Relaxed crystal structures

CeIr3Al2 (P6/mmm), relaxed in PBE:
{"group": "P6/mmm", "cell": {"a": 5.582, "c": 3.871}, "sites": [["Ce", "1a", 0, 0, 0], ["Al", "2c", "1/3", "2/3", 0], ["Ir", "3g", 0.5, 0, 0.5]]}

CeRu3Al2 (P6/mmm), relaxed in PBE:
{"group": "P6/mmm", "cell": {"a": 5.547, "c": 3.897}, "sites": [["Ce", "1a", 0, 0, 0], ["Al", "2c", "1/3", "2/3", 0], ["Ru", "3g", 0.5, 0, 0.5]]}
